Relaxed surfaces of SiO2 (P3221)

Miller indices refer to the conventional cell with roughly a = 4.9 Å, c = 5.4 Å. A slab's termination, or an adsorbate's site, needn't be the most stable one. Unless it was free, the lattice is the bulk crystal's, which may come from another functional.

A (20-21) slab (36 O and 18 Si atoms), relaxed in r2SCAN with the first 20 atoms held:
54
Lattice="4.9241 0 0 2.4621 11.6477 0 0 0 25.6055" pbc="T T F"
O 0.784 0.977 10.828
O 5.708 4.306 10.809
O 3.837 6.18 10.981
O 2.765 8.573 11.258
Si 6.231 9.258 11.271
Si 4.773 5.163 11.811
Si 1.306 1.068 12.351
O 2.765 1.753 12.363
O 3.837 4.146 12.64
O 5.708 6.02 12.813
O 5.708 9.349 12.793
O 3.837 11.223 12.965
O 5.228 1.968 13.242
Si 3.768 2.653 13.255
Si 4.773 10.206 13.795
Si 1.306 6.111 14.335
O 2.765 6.796 14.347
O 3.837 9.19 14.624
O 3.246 2.745 14.777
O 5.708 11.063 14.797
O 2.909 6.071 6.537
O 2.899 1.862 7.346
Si 2.441 6.513 7.9
Si 2.7 0.516 8.304
O 6.309 11.08 8.326
O 5.11 3.382 8.366
Si 3.637 2.764 8.497
O 1.214 0.095 8.632
O 6.079 5.892 8.691
O 3.186 7.555 8.863
O 2.689 3.904 9.084
Si 1.149 4.361 9.242
O 3.624 1.453 9.551
Si 4.816 0.121 9.688
Si 3.759 7.679 10.379
O 5.201 8.402 10.362
O 6.531 10.741 10.737
O 1.607 4.628 14.869
O 5.201 6.967 15.243
Si 3.759 7.691 15.227
Si 2.354 3.6 15.917
O 1.162 2.268 16.054
Si 6.073 11.008 16.363
O 2.689 11.465 16.521
O 3.186 7.814 16.743
O 6.079 9.477 16.914
O 3.676 3.627 16.974
Si 1.175 0.957 17.109
O 2.648 0.339 17.239
Si 5.162 3.206 17.301
O 1.385 4.289 17.28
Si 2.441 8.856 17.706
O 0.437 1.86 18.26
O 2.909 9.298 19.069

A (03-31) slab (48 O and 24 Si atoms), relaxed in r2SCAN with the first 28 atoms held:
72
Lattice="4.9241 0 0 -2.4621 16.8084 0 0 0 23.9506" pbc="T T F"
Si 2.311 9.153 9.913
O 1.375 4.242 10.018
Si -1.156 16.651 10.016
O 0.303 1.095 10.204
O 3.246 10.436 10.216
O 3.246 2.628 10.985
O 0.303 11.969 10.997
O 1.375 8.822 11.183
Si 1.306 13.222 11.185
Si 2.311 3.911 11.288
Si -1.156 11.409 11.391
O -1.087 15.808 11.393
O 3.246 5.194 11.591
O 2.765 12.662 11.579
O 0.303 6.727 12.372
O 0.784 14.194 12.36
O 1.375 3.58 12.557
Si 1.306 7.98 12.56
Si -0.151 15.477 12.663
Si 3.768 6.166 12.766
O -1.087 10.566 12.768
O 2.765 7.419 12.954
O 0.784 16.761 12.966
O 0.303 1.485 13.747
O 0.784 8.952 13.735
Si 1.306 2.738 13.935
O -1.087 15.146 13.932
Si -0.151 10.235 14.038
O 1.465 10.976 6.98
O 1.211 1.496 7.111
O 2.246 13.508 7.134
O -0.429 8.388 7.292
O -0.977 10.888 7.258
O 0.969 4.227 7.499
Si 2.711 11.919 7.525
Si 0.465 2.702 7.634
Si 0.294 9.932 7.561
O 2.917 5.941 8.121
Si -0.898 7.186 8.365
O 4.016 2.616 8.486
Si 1.511 5.246 8.659
Si 2.563 14.076 8.689
O 0.451 6.445 8.85
O 1.15 9.494 8.859
O -1.613 15.509 8.898
O -1.66 12.596 8.965
O 2.748 0.445 9.6
O 3.301 7.947 9.583
Si 3.771 1.668 9.805
O 1.347 14.085 9.792
Si 3.771 0.912 14.146
O 3.809 5.304 14.158
O 2.748 2.135 14.351
O 0.839 11.441 14.368
O 0.802 6.792 14.985
O 0.849 3.88 15.052
O -1.312 9.895 15.091
O 2.913 12.944 15.101
Si 0.101 5.313 15.262
Si -0.951 14.143 15.292
O 1.553 16.772 15.464
Si 1.564 12.203 15.586
O 0.455 13.447 15.83
Si -1.997 16.687 16.317
Si 0.249 7.47 16.425
Si 2.756 9.457 16.389
O -1.493 15.162 16.452
O 1.485 8.5 16.693
O 2.033 11 16.658
O 1.211 1.084 16.839
O -0.216 5.88 16.817
O -0.997 8.413 16.971
